Relaxed surfaces of SrGe3 (P63/mmc)

Miller indices refer to the conventional cell with roughly a = 6.6 Å, c = 5.0 Å. A slab's termination, or an adsorbate's site, needn't be the most stable one. Unless it was free, the lattice is the bulk crystal's, which may come from another functional.

A (10-11) slab (12 Ge and 4 Sr atoms), relaxed in RPBE:
16
Lattice="6.6717 0 0 3.3358 7.7519 0 0 0 22.2025" pbc="T T F"
Ge 5.299 5.189 7.751
Ge 8.044 5.189 7.751
Ge 6.672 7.221 8.948
Ge 6.672 3.347 8.965
Sr 3.336 7.705 9.132
Sr 3.336 2.966 9.623
Ge 5.346 5.467 10.584
Ge 7.997 5.467 10.584
Ge 2.01 0.562 11.618
Ge 4.661 0.562 11.618
Sr 6.672 3.064 12.579
Sr 3.336 6.076 13.071
Ge 3.336 2.682 13.237
Ge 6.672 6.56 13.255
Ge 1.963 0.841 14.451
Ge 4.708 0.841 14.451

A (10-11) slab with H added as an adsorbate (12 Ge, 1 H and 4 Sr atoms), relaxed in RPBE with the first 8 atoms held:
17
Lattice="6.6717 0 0 3.3358 7.7519 0 0 0 22.2025" pbc="T T F"
Ge 5.299 5.189 6.501
Ge 8.044 5.189 6.501
Ge 6.672 3.347 7.715
Ge 6.672 7.221 7.698
Sr 3.336 7.705 7.882
Sr 3.336 2.966 8.373
Ge 5.346 5.467 9.334
Ge 7.997 5.467 9.334
Ge 2.048 0.534 10.281
Ge 4.623 0.534 10.281
Sr 6.672 3.06 11.287
Sr 3.336 6.072 11.82
Ge 3.336 2.644 11.977
Ge 6.672 6.66 12.08
Ge 1.986 0.898 13.375
Ge 4.686 0.898 13.375
H 3.336 0.915 14.587

A (10-11) slab with H added as an adsorbate (12 Ge, 1 H and 4 Sr atoms), relaxed in RPBE with the first 8 atoms held:
17
Lattice="6.6717 0 0 3.3358 7.7519 0 0 0 22.2025" pbc="T T F"
Ge 5.299 5.189 6.501
Ge 8.044 5.189 6.501
Ge 6.672 3.347 7.715
Ge 6.672 7.221 7.698
Sr 3.336 7.705 7.882
Sr 3.336 2.966 8.373
Ge 5.346 5.467 9.334
Ge 7.997 5.467 9.334
Ge 2.031 0.556 10.358
Ge 4.641 0.556 10.358
Sr 6.672 3.103 11.293
Sr 3.336 6.264 11.923
Ge 6.672 6.775 12.03
Ge 3.336 3.153 12.147
Ge 1.984 1.137 13.139
Ge 4.687 1.137 13.139
H 3.336 4.208 13.462

A (10-11) slab with H added as an adsorbate (12 Ge, 1 H and 4 Sr atoms), relaxed in RPBE with the first 8 atoms held:
17
Lattice="6.6717 0 0 3.3358 7.7519 0 0 0 22.2025" pbc="T T F"
Ge 5.299 5.189 6.501
Ge 8.044 5.189 6.501
Ge 6.672 3.347 7.715
Ge 6.672 7.221 7.698
Sr 3.336 7.705 7.882
Sr 3.336 2.966 8.373
Ge 5.346 5.467 9.334
Ge 7.997 5.467 9.334
Ge 1.992 0.802 10.376
Ge 4.612 0.462 10.461
Sr 6.656 3.1 11.385
Ge 3.272 2.759 11.933
Sr 3.423 6.162 11.885
Ge 6.728 6.478 12.077
H 7.953 5.848 13.074
Ge 2.018 0.838 13.202
Ge 4.698 1.031 13.203

A (10-11) slab with H added as an adsorbate (12 Ge, 1 H and 4 Sr atoms), relaxed in RPBE with the first 8 atoms held:
17
Lattice="6.6717 0 0 3.3358 7.7519 0 0 0 22.2025" pbc="T T F"
Ge 5.299 5.189 6.501
Ge 8.044 5.189 6.501
Ge 6.672 3.347 7.715
Ge 6.672 7.221 7.698
Sr 3.336 7.705 7.882
Sr 3.336 2.966 8.373
Ge 5.346 5.467 9.334
Ge 7.997 5.467 9.334
Ge 2.032 0.644 10.341
Ge 4.639 0.644 10.341
Sr 6.672 2.994 11.538
Ge 3.336 2.588 11.866
Sr 3.336 6.042 11.886
Ge 1.941 0.641 13.02
Ge 4.731 0.641 13.02
Ge 6.672 6.141 13.179
H 6.672 6.139 14.774

A (11-22) slab (24 Ge and 8 Sr atoms), relaxed in RPBE:
32
Lattice="8.4392 0 0 0 11.5557 0 0 0 23.1586" pbc="T T F"
Ge 1.094 6.656 7.851
Ge 5.314 10.677 7.851
Ge 4.229 1.478 8.466
Ge 0.009 4.3 8.466
Sr 4.206 7.698 8.893
Sr 8.426 9.635 8.893
Ge 7.309 6.509 9.201
Ge 3.089 10.825 9.201
Ge 6.659 0.746 9.607
Ge 2.44 5.032 9.607
Sr 1.382 1.917 10.562
Sr 5.602 3.86 10.562
Ge 1.442 7.319 10.635
Ge 5.661 10.014 10.635
Ge 4.449 0.75 11.231
Ge 0.23 5.027 11.231
Ge 3.99 6.528 11.927
Ge 8.21 10.805 11.927
Ge 6.998 1.542 12.524
Ge 2.778 4.236 12.524
Sr 7.057 7.695 12.597
Sr 2.837 9.638 12.597
Ge 1.78 6.524 13.551
Ge 6 10.81 13.551
Ge 1.131 0.731 13.957
Ge 5.35 5.047 13.957
Sr 4.234 1.92 14.266
Sr 0.014 3.857 14.266
Ge 4.211 7.255 14.692
Ge 8.43 10.078 14.692
Ge 7.345 0.879 15.308
Ge 3.125 4.899 15.308

A (11-22) slab with H added as an adsorbate (24 Ge, 1 H and 8 Sr atoms), relaxed in RPBE with the first 18 atoms held:
33
Lattice="8.4392 0 0 0 11.5557 0 0 0 23.1586" pbc="T T F"
Ge 1.094 6.656 6.601
Ge 5.314 10.677 6.601
Ge 4.229 1.478 7.216
Ge 0.009 4.3 7.216
Sr 4.206 7.698 7.643
Sr 8.426 9.635 7.643
Ge 7.309 6.509 7.951
Ge 3.089 10.825 7.951
Ge 6.659 0.746 8.357
Ge 2.44 5.032 8.357
Sr 1.382 1.917 9.312
Sr 5.602 3.86 9.312
Ge 1.442 7.319 9.385
Ge 5.661 10.014 9.385
Ge 4.449 0.75 9.981
Ge 0.23 5.027 9.981
Ge 3.99 6.528 10.677
Ge 8.21 10.805 10.677
Ge 2.804 4.252 11.133
Ge 7.017 1.541 11.304
Sr 7.073 7.689 11.338
Sr 2.821 9.632 11.351
Ge 5.991 10.812 12.312
Ge 1.84 6.5 12.39
Ge 1.123 0.726 12.761
Ge 5.299 5.031 12.808
Sr 4.199 1.973 13.005
Sr 0.053 3.862 13.019
Ge 4.233 7.296 13.359
Ge 8.421 10.058 13.406
Ge 7.311 0.893 14.049
Ge 3.107 4.888 14.259
H 3.352 5.924 15.465

A (11-22) slab with H added as an adsorbate (24 Ge, 1 H and 8 Sr atoms), relaxed in RPBE with the first 18 atoms held:
33
Lattice="8.4392 0 0 0 11.5557 0 0 0 23.1586" pbc="T T F"
Ge 1.094 6.656 6.601
Ge 5.314 10.677 6.601
Ge 4.229 1.478 7.216
Ge 0.009 4.3 7.216
Sr 4.206 7.698 7.643
Sr 8.426 9.635 7.643
Ge 7.309 6.509 7.951
Ge 3.089 10.825 7.951
Ge 6.659 0.746 8.357
Ge 2.44 5.032 8.357
Sr 1.382 1.917 9.312
Sr 5.602 3.86 9.312
Ge 1.442 7.319 9.385
Ge 5.661 10.014 9.385
Ge 4.449 0.75 9.981
Ge 0.23 5.027 9.981
Ge 3.99 6.528 10.677
Ge 8.21 10.805 10.677
Ge 7.083 1.568 11.325
Ge 2.832 4.241 11.308
Sr 7.085 7.669 11.345
Sr 2.87 9.619 11.355
Ge 1.935 6.49 12.334
Ge 6.04 10.823 12.298
Ge 1.185 0.707 12.75
Sr 4.335 1.939 13.016
Ge 5.765 5.04 13.132
Sr 0.18 3.845 13.164
Ge 4.375 7.246 13.367
Ge 0.047 10.033 13.375
Ge 3.317 4.85 14.035
Ge 7.393 0.841 14.069
H 6.672 5.073 14.548

A (11-22) slab with H added as an adsorbate (24 Ge, 1 H and 8 Sr atoms), relaxed in RPBE with the first 18 atoms held:
33
Lattice="8.4392 0 0 0 11.5557 0 0 0 23.1586" pbc="T T F"
Ge 1.094 6.656 6.601
Ge 5.314 10.677 6.601
Ge 4.229 1.478 7.216
Ge 0.009 4.3 7.216
Sr 4.206 7.698 7.643
Sr 8.426 9.635 7.643
Ge 7.309 6.509 7.951
Ge 3.089 10.825 7.951
Ge 6.659 0.746 8.357
Ge 2.44 5.032 8.357
Sr 1.382 1.917 9.312
Sr 5.602 3.86 9.312
Ge 1.442 7.319 9.385
Ge 5.661 10.014 9.385
Ge 4.449 0.75 9.981
Ge 0.23 5.027 9.981
Ge 3.99 6.528 10.677
Ge 8.21 10.805 10.677
Ge 6.993 1.532 11.284
Ge 2.71 4.322 11.391
Sr 7.027 7.675 11.403
Sr 2.816 9.627 11.367
Ge 1.653 6.625 12.316
Ge 5.986 10.8 12.304
Ge 1.103 0.732 12.722
Ge 5.258 5.048 12.713
Sr 4.197 1.917 13.009
Sr 8.372 3.841 13.058
H 0.314 6.242 13.354
Ge 8.421 10.065 13.445
Ge 4.062 7.259 13.463
Ge 7.314 0.844 14.076
Ge 3.095 4.873 14.11

A (0001) slab (12 Ge and 4 Sr atoms), relaxed in RPBE:
16
Lattice="6.6717 0 0 -3.3358 5.7778 0 0 0 23.152" pbc="T T F"
Ge 1.303 0.752 7.789
Ge 5.369 0.752 7.789
Ge 3.336 4.274 7.789
Sr 0 3.852 7.993
Ge 0 1.533 10.288
Ge -2.009 5.012 10.288
Ge 2.009 5.012 10.288
Sr 3.336 1.926 10.431
Sr 0 3.852 12.721
Ge 1.327 0.766 12.864
Ge 5.344 0.766 12.864
Ge 3.336 4.245 12.864
Sr 3.336 1.926 15.159
Ge 0 1.504 15.363
Ge -2.033 5.026 15.363
Ge 2.033 5.026 15.363

A (0001) slab with H added as an adsorbate (12 Ge, 1 H and 4 Sr atoms), relaxed in RPBE with the first 8 atoms held:
17
Lattice="6.6717 0 0 -3.3358 5.7778 0 0 0 23.152" pbc="T T F"
Ge 1.303 0.752 6.539
Ge 5.369 0.752 6.539
Ge 3.336 4.274 6.539
Sr 0 3.852 6.743
Ge 0 1.533 9.038
Ge -2.009 5.012 9.038
Ge 2.009 5.012 9.038
Sr 3.336 1.926 9.181
Sr -0.018 3.841 11.444
Ge 5.272 0.724 11.571
Ge 3.263 4.204 11.571
Ge 1.262 0.729 11.693
Sr 3.324 1.919 13.86
Ge -0.045 1.589 14.068
Ge -1.982 4.945 14.068
Ge 2.094 5.061 14.178
H 1.413 0.816 14.955

A (0001) slab with H added as an adsorbate (12 Ge, 1 H and 4 Sr atoms), relaxed in RPBE with the first 8 atoms held:
17
Lattice="6.6717 0 0 -3.3358 5.7778 0 0 0 23.152" pbc="T T F"
Ge 1.303 0.752 6.539
Ge 5.369 0.752 6.539
Ge 3.336 4.274 6.539
Sr 0 3.852 6.743
Ge 0 1.533 9.038
Ge -2.009 5.012 9.038
Ge 2.009 5.012 9.038
Sr 3.336 1.926 9.181
Sr 0.009 3.857 11.432
Ge 1.312 0.757 11.504
Ge 5.342 0.774 11.703
Ge 3.341 4.239 11.703
Sr 3.16 1.824 13.914
Ge -0.141 1.578 14.11
Ge -2.04 4.867 14.11
H -1.374 3.059 14.237
Ge 2.014 5.015 14.183

A (0001) slab with H added as an adsorbate (12 Ge, 1 H and 4 Sr atoms), relaxed in RPBE with the first 8 atoms held:
17
Lattice="6.6717 0 0 -3.3358 5.7778 0 0 0 23.152" pbc="T T F"
Ge 1.303 0.752 6.539
Ge 5.369 0.752 6.539
Ge 3.336 4.274 6.539
Sr 0 3.852 6.743
Ge 0 1.533 9.038
Ge -2.009 5.012 9.038
Ge 2.009 5.012 9.038
Sr 3.336 1.926 9.181
Ge 1.384 0.648 11.537
Sr 0.001 3.733 11.476
Ge 5.321 0.564 11.581
Ge 3.37 4.149 11.633
H -0.717 2.312 13.51
Sr 3.373 1.868 13.922
Ge -2.012 5.029 13.968
Ge 2.019 4.916 14.089
Ge -0.072 1.353 14.74

A (0001) slab with H added as an adsorbate (12 Ge, 1 H and 4 Sr atoms), relaxed in RPBE with the first 8 atoms held:
17
Lattice="6.6717 0 0 -3.3358 5.7778 0 0 0 23.152" pbc="T T F"
Ge 1.303 0.752 6.539
Ge 5.369 0.752 6.539
Ge 3.336 4.274 6.539
Sr 0 3.852 6.743
Ge 0 1.533 9.038
Ge -2.009 5.012 9.038
Ge 2.009 5.012 9.038
Sr 3.336 1.926 9.181
Sr 0.068 3.891 11.446
Ge 5.38 0.83 11.491
Ge 3.409 4.244 11.491
Ge 1.37 0.791 11.789
Sr 3.58 2.067 13.86
Ge 2.434 5.257 13.974
Ge 0.299 1.704 14.218
Ge -1.711 5.185 14.218
H 1.567 4.756 15.203
